Relaxed crystal structures

SnSe2 (Pa-3), relaxed in r2SCAN+rVV10:
{"group": "Pa-3", "cell": {"a": 7.037}, "sites": [["Sn", "4a", 0, 0, 0], ["Se", "8c", 0.4021, 0.4021, 0.4021]]}
